Relaxed point defects in GaInTeO6 (P321)

Each is one defect in a periodic cell, named by the atoms that it adds and removes. Nearby atoms may have rearranged, and its site needn't be the most stable one. Unless it was free, the lattice is the bulk crystal's, which may come from another functional.

One O vacancy (Ga9In9O53Te9, charge +2), loosely relaxed in r2SCAN:
80
Lattice="8.6927 0 -4.6289 -4.3463 7.5281 -4.6289 4.3463 7.5281 4.6289" pbc="T T T"
Te 5.686 9.65 -7.058
Te 1.694 7.532 -6.963
Te 5.72 5.207 -6.911
O 4.386 4.213 -5.939
O 7.152 4.424 -5.857
O 0.312 6.628 -5.932
O 1.449 9.141 -5.94
O 7.149 9.305 -5.89
O 2.968 6.751 -5.769
O 5.745 6.755 -5.767
O 4.424 9.219 -5.735
In -1.141 7.446 -4.692
In 7.101 2.71 -4.624
In 2.749 4.816 -4.635
Ga 4.334 7.519 -4.59
In 7.472 7.556 -4.631
In 2.73 10.259 -4.623
In 7.326 12.381 -4.454
O -2.9 8.254 -3.597
O 7.355 0.822 -3.495
O 4.321 5.899 -3.495
O 5.729 8.336 -3.495
O 2.913 8.35 -3.507
O 8.774 13.506 -3.464
O 2.793 3.111 -3.361
O 5.638 3.557 -3.36
O 7.121 5.833 -3.386
O 7.153 10.595 -3.416
O 4.448 10.88 -3.433
O 1.243 11.092 -3.38
O 5.832 13.433 -3.368
O -1.467 5.801 -3.316
O 1.419 5.929 -3.331
O 0.206 8.404 -3.336
O 8.944 8.35 -3.335
O 8.795 3.364 -3.171
Ga 4.345 2.491 -2.351
Ga 8.558 5.136 -2.409
Te 1.352 2.329 -2.316
Ga 0.015 5.02 -2.268
Te 5.639 5.202 -2.31
Te 1.641 7.543 -2.306
Te 10.36 7.506 -2.302
Te 5.682 9.85 -2.33
Ga 8.707 10.026 -2.328
Ga -0.006 10.056 -2.32
Ga 4.351 12.541 -2.344
Te 1.341 12.734 -2.341
O 2.864 1.699 -1.288
O 4.397 4.175 -1.279
O 7.151 4.437 -1.286
O 10.125 9.116 -1.281
O 1.413 9.163 -1.283
O 7.2 9.243 -1.313
O 5.644 11.502 -1.314
O 0.028 11.742 -1.294
O 2.792 11.939 -1.309
O 1.291 3.961 -1.234
O 8.961 6.6 -1.244
O 0.26 6.67 -1.234
O 1.411 14.227 -1.156
O 0.015 1.642 -1.099
O 2.928 6.748 -1.128
O 5.729 6.708 -1.138
O 11.628 6.681 -1.116
O 4.343 9.163 -1.149
In 2.782 4.832 -0.022
Ga 4.34 7.545 -0.008
In 7.473 7.537 -0.005
In 2.782 10.262 0.008
O 4.347 5.919 1.122
O 2.931 8.313 1.147
O 5.733 8.352 1.128
O 8.982 8.381 1.245
O 7.203 5.811 1.265
O 4.404 10.861 1.308
O 1.285 11.097 1.271
O 2.71 3.18 1.38
O 1.449 5.832 1.364
Ga 4.347 7.516 4.541

One O vacancy (Ga9In9O53Te9, charge +1, atomic moments summing to 0.8 μB), loosely relaxed in r2SCAN:
80
Lattice="8.6927 0 -4.6289 -4.3463 7.5281 -4.6289 4.3463 7.5281 4.6289" pbc="T T T"
Te 1.672 7.53 -6.952
Te 5.7 9.814 -6.958
Te 5.711 5.207 -6.914
O 4.385 4.201 -5.943
O 7.145 4.418 -5.874
O 0.276 6.644 -5.919
O 1.422 9.141 -5.935
O 7.245 9.251 -5.899
O 2.939 6.729 -5.763
O 5.736 6.729 -5.755
O 4.335 9.156 -5.729
In 7.105 2.711 -4.623
In 2.756 4.81 -4.636
In -1.178 7.498 -4.648
Ga 4.326 7.525 -4.607
In 7.477 7.558 -4.648
In 2.745 10.241 -4.634
In 7.282 12.382 -4.499
O 7.314 0.813 -3.493
O 4.322 5.905 -3.495
O 2.92 8.333 -3.491
O 5.732 8.343 -3.501
O -2.93 8.36 -3.519
O 8.759 13.494 -3.468
O 2.789 3.105 -3.369
O 5.622 3.562 -3.372
O 7.123 5.85 -3.383
O 7.149 10.611 -3.412
O 4.443 10.883 -3.417
O 1.286 11.093 -3.367
O 5.81 13.43 -3.356
O 8.741 3.401 -3.31
O -1.475 5.817 -3.313
O 1.426 5.911 -3.327
O 8.952 8.342 -3.332
O 0.244 8.387 -3.347
Ga 4.339 2.494 -2.356
Ga 8.567 5.105 -2.435
Te 1.345 2.325 -2.317
Ga 0.011 5.015 -2.274
Te 5.645 5.201 -2.318
Te 1.653 7.527 -2.302
Te 10.368 7.501 -2.295
Te 5.683 9.85 -2.336
Ga 0.014 10.044 -2.336
Ga 8.704 10.022 -2.341
Ga 4.347 12.543 -2.326
Te 1.342 12.741 -2.324
O 2.857 1.7 -1.299
O 1.296 3.961 -1.257
O 4.404 4.178 -1.284
O 7.15 4.43 -1.298
O 8.961 6.583 -1.253
O 10.122 9.118 -1.283
O 1.436 9.151 -1.284
O 7.202 9.238 -1.318
O 5.641 11.497 -1.303
O 0.037 11.74 -1.293
O 2.795 11.947 -1.288
O 0.277 6.65 -1.229
O 0.009 1.63 -1.12
O 2.939 6.731 -1.119
O 5.732 6.704 -1.137
O 11.642 6.703 -1.1
O 4.352 9.158 -1.146
O 1.407 14.239 -1.129
Ga 0.019 0.021 -0.024
In 2.789 4.813 -0.017
Ga 4.345 7.539 -0.003
In 7.477 7.526 -0.013
In 2.781 10.252 0.004
O 4.36 5.922 1.13
O 2.933 8.312 1.144
O 5.738 8.351 1.122
O 8.965 8.38 1.244
O 2.807 3.157 1.293
O 7.202 5.817 1.28
O 4.398 10.857 1.299
O 1.287 11.094 1.267
O 1.47 5.832 1.369

One Ga vacancy (Ga8In9O54Te9, charge -3), loosely relaxed in r2SCAN:
80
Lattice="8.6927 0 -4.6289 -4.3463 7.5281 -4.6289 4.3463 7.5281 4.6289" pbc="T T T"
Te 5.687 5.164 -6.908
Te 1.63 7.548 -6.908
Te 5.724 9.871 -6.91
O 4.421 4.126 -5.856
O 7.147 4.353 -5.871
O 0.198 6.692 -5.869
O 1.366 9.166 -5.858
O 7.256 9.293 -5.858
O 5.697 11.54 -5.87
O 2.893 6.729 -5.688
O 5.767 6.668 -5.687
O 4.383 9.188 -5.688
Ga 4.347 7.528 -4.652
In 7.242 2.502 -4.615
In 2.784 4.81 -4.634
In -1.453 7.534 -4.614
In 7.484 7.534 -4.633
In 2.774 10.243 -4.633
In 7.252 12.549 -4.614
O 4.367 5.904 -3.501
O 2.93 8.323 -3.503
O 5.744 8.358 -3.503
O 7.237 0.783 -3.364
O 2.793 3.112 -3.376
O 5.689 3.523 -3.366
O -2.94 8.397 -3.363
O 0.208 8.368 -3.365
O 8.949 8.391 -3.377
O 7.145 10.693 -3.365
O 1.301 11.082 -3.376
O 8.741 13.404 -3.361
O 8.761 3.34 -3.298
O -1.488 5.798 -3.298
O 7.215 5.823 -3.331
O 1.435 5.897 -3.332
O 4.39 10.864 -3.331
O 5.765 13.446 -3.299
Te 1.323 2.325 -2.326
Ga 4.336 2.51 -2.346
Ga -0.018 5.003 -2.278
Ga 8.717 5.01 -2.278
Te 5.708 5.176 -2.343
Te 1.63 7.525 -2.344
Te 10.366 7.511 -2.327
Te 5.703 9.884 -2.343
Ga 0.006 10.048 -2.346
Ga 8.699 10.029 -2.346
Ga 4.343 12.571 -2.277
Te 1.352 12.749 -2.326
O 2.845 1.733 -1.305
O 1.316 4.005 -1.287
O 4.396 4.207 -1.323
O 7.145 4.416 -1.268
O 0.253 6.662 -1.268
O 8.915 6.666 -1.287
O 1.446 9.147 -1.325
O 10.119 9.125 -1.306
O 7.2 9.23 -1.325
O 5.645 11.507 -1.267
O 0.08 11.728 -1.304
O 2.811 11.917 -1.286
O 0.027 1.633 -1.243
O 2.929 6.74 -1.166
O 5.74 6.695 -1.165
O 11.613 6.732 -1.245
O 4.374 9.151 -1.165
O 1.404 14.22 -1.246
In 2.773 4.827 -0.007
Ga 4.347 7.528 -0.028
In 7.473 7.514 -0.006
In 2.794 10.243 -0.007
O 4.377 5.891 1.055
O 2.915 8.321 1.055
O 5.75 8.373 1.054
O 7.229 5.76 1.228
O 1.375 5.917 1.226
O 4.436 10.906 1.228
O 2.823 3.155 1.279
O 8.897 8.395 1.279
O 1.32 11.035 1.277

One Ga vacancy (Ga8In9O54Te9, charge -2, atomic moments summing to 0.8 μB), loosely relaxed in r2SCAN:
80
Lattice="8.6927 0 -4.6289 -4.3463 7.5281 -4.6289 4.3463 7.5281 4.6289" pbc="T T T"
Te 5.704 5.163 -6.907
Te 1.623 7.538 -6.907
Te 5.716 9.887 -6.903
O 4.416 4.147 -5.875
O 7.154 4.36 -5.867
O 0.203 6.683 -5.867
O 1.383 9.161 -5.872
O 7.241 9.277 -5.877
O 5.688 11.544 -5.867
O 2.906 6.723 -5.709
O 5.767 6.684 -5.711
O 4.372 9.18 -5.708
In 7.229 2.526 -4.614
In 2.781 4.808 -4.632
In -1.422 7.53 -4.617
Ga 4.348 7.527 -4.648
In 7.486 7.531 -4.63
In 2.774 10.244 -4.631
In 7.237 12.529 -4.615
O 4.371 5.902 -3.508
O 2.927 8.32 -3.509
O 5.743 8.362 -3.509
O 7.247 0.762 -3.387
O 2.799 3.106 -3.38
O 5.688 3.526 -3.369
O -2.966 8.403 -3.39
O 0.208 8.368 -3.368
O 8.951 8.398 -3.38
O 7.143 10.693 -3.369
O 1.291 11.08 -3.379
O 8.759 13.424 -3.385
O 8.756 3.341 -3.299
O -1.482 5.804 -3.3
O 7.215 5.824 -3.331
O 1.437 5.895 -3.331
O 4.386 10.863 -3.329
O 5.767 13.44 -3.299
Ga 8.696 10.035 -2.35
Te 1.34 2.325 -2.329
Ga 4.345 2.509 -2.349
Ga -0.007 5.005 -2.275
Ga 8.71 5.02 -2.276
Te 5.707 5.179 -2.341
Te 1.632 7.525 -2.341
Te 10.358 7.524 -2.328
Te 5.702 9.881 -2.341
Ga 0.001 10.04 -2.35
Ga 4.339 12.562 -2.275
Te 1.345 12.737 -2.33
O 2.852 1.721 -1.306
O 1.318 3.993 -1.282
O 4.397 4.204 -1.324
O 7.144 4.418 -1.265
O 0.256 6.661 -1.265
O 8.923 6.673 -1.282
O 1.443 9.148 -1.325
O 10.125 9.138 -1.308
O 7.202 9.234 -1.325
O 5.64 11.505 -1.264
O 0.066 11.727 -1.307
O 2.799 11.922 -1.28
O 0.047 1.619 -1.214
O 2.93 6.741 -1.161
O 5.738 6.694 -1.159
O 11.615 6.755 -1.218
O 4.375 9.15 -1.16
O 1.381 14.212 -1.217
In 2.775 4.828 -0.009
Ga 4.347 7.528 -0.028
In 7.472 7.518 -0.009
In 2.793 10.239 -0.009
O 4.365 5.897 1.075
O 2.926 8.328 1.075
O 5.75 8.358 1.076
O 7.219 5.773 1.245
O 1.389 5.919 1.243
O 4.43 10.891 1.248
O 2.811 3.145 1.274
O 8.91 8.39 1.274
O 1.32 11.049 1.273

One Te vacancy (Ga9In9O54Te8, charge -6), loosely relaxed in r2SCAN:
80
Lattice="8.6927 0 -4.6289 -4.3463 7.5281 -4.6289 4.3463 7.5281 4.6289" pbc="T T T"
Te 1.686 7.529 -7.029
Te 5.735 9.902 -6.998
Te 5.644 5.193 -6.875
O 0.232 6.726 -6.067
O 1.48 9.169 -6.114
O 7.208 9.238 -5.999
O 4.296 4.236 -5.883
O 7.077 4.364 -5.902
O 4.421 9.169 -5.884
O 5.64 11.513 -5.868
O 2.927 6.766 -5.824
O 5.705 6.709 -5.724
In 7.632 7.557 -4.718
In 7.16 2.73 -4.626
Ga -4.255 7.529 -4.626
Ga 4.366 7.595 -4.612
In 2.653 10.103 -4.576
In 7.169 12.326 -4.647
In 2.636 4.948 -4.526
In -0.993 7.479 -4.5
O 0.285 8.779 -3.754
O 1.005 5.769 -3.713
O 7.324 0.802 -3.559
O -2.898 8.399 -3.555
O 3.212 8.479 -3.576
O 4.38 5.888 -3.502
O 5.896 8.344 -3.536
O 8.693 13.461 -3.474
O 2.761 3.088 -3.441
O 8.754 3.391 -3.366
O 5.625 3.543 -3.408
O 7.16 10.629 -3.383
O 4.437 10.914 -3.389
O 5.828 13.422 -3.381
O -1.592 5.85 -3.262
O 7.182 5.794 -3.271
O 1.366 11.142 -3.282
O 8.894 8.353 -3.198
Te 1.307 2.301 -2.374
Ga 4.301 2.484 -2.389
Te 5.658 9.841 -2.367
Ga 0.064 5.165 -2.291
Te 5.663 5.16 -2.294
Ga 0.17 9.88 -2.333
Ga 8.667 10.059 -2.295
Ga 4.378 12.533 -2.296
Te 1.374 12.753 -2.258
Ga 8.645 5.017 -2.221
Te 10.344 7.528 -2.242
O 2.828 1.643 -1.407
O 1.288 3.906 -1.341
O 4.417 4.097 -1.293
O 7.177 9.253 -1.292
O 5.671 11.485 -1.319
O 0.073 11.798 -1.257
O 7.109 4.328 -1.236
O 8.95 6.647 -1.159
O 10.132 9.169 -1.249
O 2.851 11.991 -1.216
O 0.017 1.593 -1.127
O 5.802 6.668 -1.12
O 11.649 6.751 -1.076
O 4.398 9.141 -1.128
O 1.488 14.256 -1.069
O 0.225 6.359 -0.953
O 3.098 6.532 -1.047
O 1.168 9.276 -0.959
Ga 4.266 7.446 -0.055
In 2.659 4.887 -0.034
In 7.429 7.536 0.01
In 2.686 10.169 -0.043
O 5.693 8.304 1.092
O 4.42 5.921 1.225
O 2.914 8.287 1.209
O 8.978 8.405 1.15
O 2.773 3.249 1.28
O 7.232 5.828 1.307
O 4.288 10.733 1.299
O 1.24 11.109 1.317
O 1.431 5.895 1.456

One Te vacancy (Ga9In9O54Te8, charge -5, atomic moments summing to 0.8 μB), loosely relaxed in r2SCAN:
80
Lattice="8.6927 0 -4.6289 -4.3463 7.5281 -4.6289 4.3463 7.5281 4.6289" pbc="T T T"
Te 1.682 7.533 -7.031
Te 5.734 9.887 -6.981
Te 5.656 5.201 -6.871
O 0.231 6.72 -6.068
O 1.472 9.174 -6.108
O 7.211 9.223 -5.981
O 4.313 4.239 -5.877
O 7.109 4.394 -5.888
O 4.411 9.168 -5.866
O 5.647 11.504 -5.863
O 2.933 6.76 -5.837
O 5.719 6.713 -5.707
In 7.615 7.56 -4.7
In 7.173 2.729 -4.632
Ga -4.258 7.529 -4.624
Ga 4.35 7.592 -4.615
In 2.666 10.126 -4.59
In 7.174 12.329 -4.641
In 2.637 4.948 -4.533
In -1.003 7.475 -4.52
O 1.036 5.804 -3.691
O 0.287 8.761 -3.734
O 7.324 0.804 -3.558
O 3.119 8.44 -3.608
O 4.366 5.902 -3.485
O -2.897 8.391 -3.545
O 5.851 8.353 -3.525
O 8.708 13.46 -3.476
O 2.764 3.089 -3.441
O 8.768 3.385 -3.36
O 5.633 3.549 -3.412
O 7.161 10.628 -3.373
O 4.425 10.889 -3.379
O 5.823 13.42 -3.383
O 7.195 5.816 -3.274
O 1.355 11.142 -3.298
O -1.57 5.862 -3.248
O 8.899 8.356 -3.207
Te 1.316 2.301 -2.371
Ga 4.303 2.486 -2.397
Te 5.668 9.848 -2.35
Ga 0.084 5.143 -2.309
Te 5.672 5.163 -2.313
Ga 0.17 9.889 -2.317
Ga 8.677 10.061 -2.289
Ga 4.371 12.533 -2.309
Te 1.367 12.754 -2.272
Ga 8.664 5.015 -2.225
Te 10.348 7.525 -2.246
O 2.836 1.645 -1.399
O 1.306 3.91 -1.331
O 4.405 4.127 -1.308
O 7.18 9.246 -1.289
O 10.141 9.17 -1.257
O 5.662 11.487 -1.314
O 0.072 11.789 -1.268
O 7.112 4.345 -1.248
O 8.947 6.648 -1.169
O 2.843 11.996 -1.228
O 0.024 1.596 -1.127
O 5.745 6.664 -1.124
O 11.651 6.751 -1.081
O 4.38 9.13 -1.143
O 1.478 14.255 -1.086
O 2.999 6.555 -1.036
O 1.196 9.253 -0.975
O 0.258 6.347 -0.932
In 2.692 4.84 -0.006
Ga 4.251 7.464 -0.048
In 7.421 7.529 0.005
In 2.688 10.188 -0.045
O 5.689 8.309 1.087
O 8.975 8.404 1.146
O 4.401 5.915 1.199
O 2.915 8.289 1.197
O 2.795 3.212 1.298
O 7.222 5.824 1.291
O 4.299 10.749 1.305
O 1.258 11.111 1.327
O 1.448 5.887 1.45

One In vacancy (Ga9In8O54Te9, charge -3), loosely relaxed in r2SCAN:
80
Lattice="8.6927 0 -4.6289 -4.3463 7.5281 -4.6289 4.3463 7.5281 4.6289" pbc="T T T"
Te 5.726 5.19 -6.957
Te 5.688 9.849 -6.951
Te 1.651 7.509 -6.939
O 1.491 9.18 -5.98
O 4.398 4.203 -5.94
O 7.133 4.37 -5.855
O 0.329 6.673 -5.918
O 7.206 9.272 -5.902
O 5.632 11.506 -5.879
O 2.99 6.733 -5.767
O 5.752 6.682 -5.72
O 4.369 9.181 -5.708
In 7.485 7.53 -4.663
In 7.151 12.356 -4.651
In 7.13 2.666 -4.597
In 2.781 4.845 -4.639
Ga -4.188 7.523 -4.62
Ga 4.362 7.541 -4.639
In 2.766 10.225 -4.607
O 7.293 0.752 -3.51
O 4.375 5.919 -3.494
O 2.983 8.323 -3.49
O 5.759 8.358 -3.495
O 8.725 13.421 -3.505
O 2.792 3.135 -3.402
O 5.627 3.553 -3.364
O -2.993 8.369 -3.407
O 0.314 8.404 -3.366
O 8.936 8.376 -3.351
O 7.136 10.646 -3.362
O 1.28 11.096 -3.389
O 5.806 13.412 -3.375
O 8.719 3.354 -3.311
O -1.507 5.756 -3.322
O 7.206 5.83 -3.315
O 1.475 5.886 -3.3
O 4.394 10.873 -3.321
Ga -0.009 10 -2.399
Te 1.361 2.33 -2.299
Ga 4.313 2.476 -2.304
Ga -0.032 5.035 -2.325
Ga 8.687 5.019 -2.263
Te 5.688 5.188 -2.319
Te 10.35 7.527 -2.3
Te 1.623 7.552 -2.345
Te 5.684 9.872 -2.319
Ga 8.686 10.037 -2.343
Te 1.326 12.735 -2.314
Ga 4.341 12.605 -2.245
O 2.828 1.753 -1.317
O 1.26 4 -1.269
O 4.387 4.209 -1.305
O 7.127 4.416 -1.256
O 1.451 9.16 -1.264
O 7.199 9.233 -1.306
O 10.12 9.15 -1.299
O 5.645 11.498 -1.258
O 0.038 11.693 -1.318
O 2.784 11.912 -1.303
O 0.266 6.648 -1.243
O 8.937 6.671 -1.25
O 1.342 14.213 -1.222
O 0.014 1.613 -1.125
O 2.919 6.75 -1.14
O 5.737 6.704 -1.139
O 11.634 6.752 -1.136
O 4.362 9.148 -1.141
In 2.749 4.82 -0.027
Ga 4.327 7.52 -0.011
In 7.463 7.535 0.04
In 2.78 10.257 0
O 4.336 5.889 1.078
O 2.922 8.321 1.13
O 5.717 8.368 1.086
O 8.97 8.415 1.224
O 2.77 3.16 1.283
O 7.196 5.791 1.266
O 1.424 5.91 1.313
O 4.397 10.837 1.298
O 1.277 11.046 1.261

One In vacancy (Ga9In8O54Te9, charge -2, atomic moments summing to 0.8 μB), loosely relaxed in r2SCAN:
80
Lattice="8.6927 0 -4.6289 -4.3463 7.5281 -4.6289 4.3463 7.5281 4.6289" pbc="T T T"
Te 5.73 5.195 -6.96
Te 1.68 7.525 -6.965
Te 5.683 9.853 -6.945
O 1.478 9.166 -5.966
O 4.399 4.209 -5.945
O 7.134 4.384 -5.852
O 0.318 6.689 -5.907
O 7.207 9.258 -5.909
O 5.634 11.505 -5.877
O 2.953 6.736 -5.754
O 5.738 6.691 -5.725
O 4.358 9.174 -5.713
In 7.478 7.528 -4.652
In 7.141 2.689 -4.612
In 2.797 4.819 -4.629
Ga -4.176 7.524 -4.64
Ga 4.363 7.54 -4.631
In 2.777 10.243 -4.618
In 7.156 12.358 -4.649
O 7.299 0.774 -3.517
O 4.365 5.919 -3.494
O 2.954 8.324 -3.505
O 5.749 8.357 -3.492
O 8.723 13.435 -3.504
O 2.798 3.125 -3.408
O 5.628 3.546 -3.359
O -3.004 8.369 -3.405
O 0.305 8.39 -3.374
O 8.938 8.377 -3.351
O 7.134 10.645 -3.364
O 1.283 11.084 -3.385
O 5.81 13.421 -3.355
O 8.723 3.356 -3.308
O -1.502 5.76 -3.326
O 7.201 5.828 -3.318
O 1.461 5.902 -3.325
O 4.4 10.866 -3.325
Ga -0.01 10.004 -2.381
Te 1.37 2.33 -2.303
Ga 4.307 2.482 -2.294
Ga -0.037 5.032 -2.335
Ga 8.687 5.024 -2.268
Te 5.685 5.189 -2.318
Te 1.642 7.543 -2.326
Te 10.351 7.525 -2.299
Te 5.688 9.868 -2.315
Ga 8.689 10.039 -2.345
Ga 4.342 12.58 -2.263
Te 1.328 12.733 -2.315
O 2.833 1.758 -1.31
O 1.264 4.009 -1.282
O 4.389 4.207 -1.302
O 7.129 4.424 -1.255
O 0.255 6.666 -1.267
O 10.117 9.147 -1.289
O 1.456 9.156 -1.273
O 7.202 9.239 -1.302
O 5.643 11.509 -1.258
O 0.043 11.691 -1.316
O 2.791 11.917 -1.301
O 8.939 6.67 -1.246
O 1.351 14.213 -1.227
O 0.022 1.618 -1.127
O 2.923 6.738 -1.136
O 5.731 6.705 -1.141
O 11.634 6.75 -1.132
O 4.359 9.146 -1.142
In 2.751 4.804 -0.017
Ga 4.33 7.519 -0.002
In 7.453 7.529 0.021
In 2.778 10.257 0.005
O 4.34 5.882 1.079
O 2.924 8.321 1.132
O 5.723 8.362 1.09
O 2.773 3.141 1.285
O 7.21 5.799 1.277
O 1.421 5.911 1.306
O 8.95 8.382 1.261
O 4.402 10.835 1.297
O 1.276 11.051 1.26

One interstitial O atom (Ga9In9O55Te9, charge -2), loosely relaxed in r2SCAN:
82
Lattice="8.6927 0 -4.6289 -4.3463 7.5281 -4.6289 4.3463 7.5281 4.6289" pbc="T T T"
Ga 4.296 7.501 -9.18
Te 5.686 9.842 -6.954
Te 5.674 5.192 -6.919
Te 1.675 7.51 -6.907
O 4.424 4.146 -5.88
O 7.13 4.404 -5.874
O 1.456 9.15 -5.919
O 7.199 9.245 -5.926
O 5.646 11.499 -5.91
O 0.391 6.544 -5.844
O 4.357 9.171 -5.75
O 2.969 6.745 -5.72
O 5.743 6.696 -5.733
In -1.306 7.392 -4.832
In 7.218 12.278 -4.652
In 7.131 2.697 -4.624
In 2.777 4.815 -4.645
In 7.487 7.536 -4.647
Ga 4.346 7.565 -4.621
In 2.81 10.388 -4.564
O 3.057 12.633 -3.778
O 7.289 0.809 -3.471
O 4.342 5.922 -3.508
O -2.965 8.333 -3.483
O 2.91 8.34 -3.517
O 5.777 8.278 -3.491
O 8.773 3.317 -3.381
O 5.575 3.545 -3.449
O 7.206 5.814 -3.389
O 0.187 8.32 -3.385
O 8.967 8.381 -3.372
O 1.212 11.046 -3.388
O 2.795 3.142 -3.342
O -1.493 5.826 -3.285
O 1.444 5.878 -3.314
O 7.195 10.575 -3.345
O 4.545 10.71 -3.338
O 5.846 13.428 -3.348
O 8.557 13.418 -3.276
Te 5.689 5.184 -2.38
Te 1.63 7.528 -2.351
Ga -0.013 10.026 -2.382
Ga 4.407 12.465 -2.396
Te 1.33 2.343 -2.334
Ga 4.354 2.481 -2.349
Ga -0.016 5.024 -2.268
Ga 8.701 5.009 -2.333
Te 10.341 7.504 -2.314
Te 5.765 9.763 -2.27
Ga 8.713 10.007 -2.305
Te 1.459 12.79 -2.345
O 7.127 4.281 -1.496
O 0.076 11.686 -1.354
O 2.846 1.748 -1.287
O 1.282 3.973 -1.253
O 4.416 4.188 -1.328
O 8.921 6.643 -1.293
O 1.42 9.131 -1.313
O 7.249 9.121 -1.264
O 10.153 9.131 -1.301
O 5.684 11.433 -1.26
O 2.87 11.915 -1.302
O 0.27 6.653 -1.245
O 2.925 6.723 -1.154
O 4.318 9.099 -1.195
O 0.032 1.572 -1.142
O 5.755 6.643 -1.131
O 11.592 6.727 -1.115
O 1.163 13.855 -0.675
In 2.82 4.8 -0.012
Ga 4.327 7.524 -0.032
In 2.774 10.236 -0.017
In 7.465 7.287 0.174
O 5.646 8.561 0.942
O 4.39 5.935 1.117
O 2.914 8.31 1.119
O 2.769 3.096 1.245
O 1.453 5.89 1.28
O 8.987 8.359 1.268
O 4.358 10.891 1.317
O 1.29 11.087 1.262
O 6.843 6.883 2.196

One interstitial O atom (Ga9In9O55Te9, charge -1, atomic moments summing to 0.9 μB), loosely relaxed in r2SCAN:
82
Lattice="8.6927 0 -4.6289 -4.3463 7.5281 -4.6289 4.3463 7.5281 4.6289" pbc="T T T"
Ga 4.294 7.515 -9.182
Te 5.675 5.183 -6.922
Te 1.67 7.502 -6.914
Te 5.694 9.837 -6.946
O 4.415 4.146 -5.893
O 7.13 4.403 -5.876
O 1.435 9.132 -5.916
O 7.21 9.233 -5.926
O 5.651 11.488 -5.901
O 0.362 6.568 -5.844
O 2.967 6.729 -5.731
O 5.748 6.686 -5.736
O 4.368 9.142 -5.747
In -1.262 7.431 -4.731
In 7.124 2.698 -4.629
In 2.776 4.805 -4.638
Ga 4.36 7.526 -4.619
In 7.487 7.517 -4.636
In 2.791 10.271 -4.601
In 7.189 12.292 -4.646
O 7.283 0.806 -3.469
O 4.352 5.897 -3.499
O -2.963 8.334 -3.481
O 2.924 8.312 -3.513
O 5.77 8.284 -3.494
O 8.761 3.308 -3.354
O 5.598 3.531 -3.409
O 7.203 5.794 -3.358
O 0.219 8.342 -3.379
O 8.962 8.375 -3.376
O 7.17 10.583 -3.358
O 1.269 11.062 -3.376
O 2.788 3.126 -3.342
O -1.497 5.812 -3.297
O 1.439 5.879 -3.316
O 4.484 10.746 -3.346
O 5.849 13.419 -3.333
O 8.6 13.413 -3.339
Ga 0 10.026 -2.369
Ga 4.42 12.478 -2.359
Te 1.318 2.337 -2.328
Ga 4.341 2.474 -2.349
Ga -0.016 5.019 -2.269
Ga 8.7 4.996 -2.31
Te 5.688 5.169 -2.344
Te 1.643 7.518 -2.335
Te 10.347 7.502 -2.321
Te 5.732 9.782 -2.299
Ga 8.707 10.008 -2.329
Te 1.409 12.767 -2.329
O 7.132 4.306 -1.397
O 2.831 1.685 -1.315
O 1.28 3.963 -1.251
O 4.403 4.172 -1.309
O 8.936 6.643 -1.296
O 0.266 6.652 -1.252
O 1.434 9.135 -1.315
O 10.14 9.128 -1.306
O 7.231 9.158 -1.286
O 5.671 11.437 -1.265
O 0.08 11.698 -1.335
O 2.849 11.944 -1.308
O 4.323 9.108 -1.189
O 0.012 1.588 -1.138
O 2.929 6.715 -1.143
O 5.744 6.654 -1.128
O 11.598 6.725 -1.115
O 1.215 14.002 -0.789
In 2.8 4.797 -0.007
Ga 4.326 7.523 -0.027
In 2.779 10.24 -0.018
In 7.473 7.413 0.056
O 7.448 5.276 0.867
O 5.647 8.521 0.981
O 4.384 5.919 1.127
O 2.918 8.309 1.115
O 2.786 3.092 1.251
O 1.449 5.882 1.285
O 8.977 8.356 1.265
O 4.362 10.889 1.309
O 1.29 11.081 1.254
O 6.871 6.792 2.082

One interstitial Ga atom (Ga10In9O54Te9, charge +3), loosely relaxed in r2SCAN:
82
Lattice="8.6927 0 -4.6289 -4.3463 7.5281 -4.6289 4.3463 7.5281 4.6289" pbc="T T T"
Te 5.793 5.044 -6.939
Te 1.474 7.517 -6.939
Ga 4.347 7.524 -6.936
Te 5.773 10.017 -6.938
O 4.419 4.184 -5.94
O 7.2 4.392 -5.86
O 0.205 6.625 -5.861
O 1.416 9.137 -5.94
O 7.205 9.259 -5.941
O 5.635 11.563 -5.861
O 5.656 6.673 -5.79
O 2.951 6.818 -5.79
O 4.43 9.086 -5.788
In 7.126 2.697 -4.595
In 2.783 4.798 -4.63
In -1.226 7.534 -4.596
In 7.492 7.538 -4.63
In 2.763 10.246 -4.63
In 7.139 12.35 -4.596
Ga 4.347 7.529 -4.237
O 7.297 0.691 -3.461
O 4.34 5.845 -3.464
O -3.05 8.388 -3.463
O 2.892 8.374 -3.464
O 5.808 8.363 -3.464
O 8.791 13.498 -3.461
O 2.808 3.11 -3.377
O 5.649 3.534 -3.351
O 0.237 8.395 -3.351
O 8.941 8.403 -3.376
O 7.154 10.652 -3.351
O 1.289 11.068 -3.377
O 8.748 3.349 -3.306
O -1.471 5.803 -3.309
O 7.169 5.817 -3.349
O 1.454 5.938 -3.349
O 4.416 10.825 -3.349
O 5.761 13.428 -3.309
Te 1.361 2.346 -2.353
Te 10.327 7.533 -2.352
Te 1.352 12.703 -2.353
Ga 4.319 2.534 -2.324
Ga 0.059 5.008 -2.301
Ga 8.672 5.073 -2.3
Te 5.707 5.163 -2.283
Te 1.618 7.531 -2.282
Te 5.714 9.887 -2.283
Ga 0.035 10.047 -2.324
Ga 8.685 10 -2.324
Ga 4.308 12.5 -2.302
O 2.837 1.696 -1.293
O 1.319 3.966 -1.276
O 4.417 4.182 -1.27
O 7.165 4.408 -1.259
O 0.236 6.646 -1.259
O 8.946 6.686 -1.275
O 1.413 9.14 -1.269
O 10.151 9.135 -1.292
O 7.209 9.262 -1.27
O 5.639 11.529 -1.26
O 0.052 11.75 -1.293
O 2.776 11.929 -1.276
O -0.007 1.675 -1.166
O 11.593 6.683 -1.166
O 1.455 14.223 -1.165
O 5.725 6.694 -1.146
O 2.936 6.75 -1.146
O 4.379 9.138 -1.146
In 2.783 4.855 -0.031
Ga 4.347 7.527 -0.002
In 7.442 7.509 -0.032
In 2.815 10.217 -0.031
O 4.364 5.916 1.13
O 2.943 8.317 1.13
O 5.733 8.348 1.13
O 2.834 3.137 1.237
O 8.903 8.413 1.237
O 1.301 11.03 1.237
O 7.211 5.795 1.27
O 1.414 5.912 1.272
O 4.414 10.874 1.271
Ga 4.348 7.528 4.248
